Relaxed crystal structures

Zn2VN3 (Cmc21), no spin, relaxed in HSE06:
{"group": "Cmc2_1", "cell": {"a": 9.494, "b": 5.575, "c": 5.222}, "sites": [["Zn", "8b", 0.1659, 0.1646, 0], ["V", "4a", 0, 0.337, 0.4893], ["N", "4a", 0, 0.3586, 0.8445], ["N", "8b", 0.1507, 0.1821, 0.3903]]}

Mg2Ga2Te5 (P-3m1), relaxed in HSE06:
{"group": "P-3m1", "cell": {"a": 4.234, "c": 18.025}, "sites": [["Mg", "2d", "1/3", "2/3", 0.0961], ["Ga", "2d", "1/3", "2/3", 0.681], ["Te", "1a", 0, 0, 0], ["Te", "2d", "1/3", "2/3", 0.3844], ["Te", "2d", "1/3", "2/3", 0.8216]]}

Mg2Ga2Te5 (C2), relaxed in HSE06:
{"group": "C2", "cell": {"a": 13.537, "b": 6.251, "c": 10.022, "beta": 135.13}, "sites": [["Mg", "4c", 0.2068, 0, 0.8079], ["Ga", "4c", 0.3946, -0.029, 0.598], ["Te", "4c", 0.0842, 0.237, 0.8915], ["Te", "4c", 0.3155, 0.2525, 0.7045], ["Te", "2b", 0, 0.7154, 0.5]]}
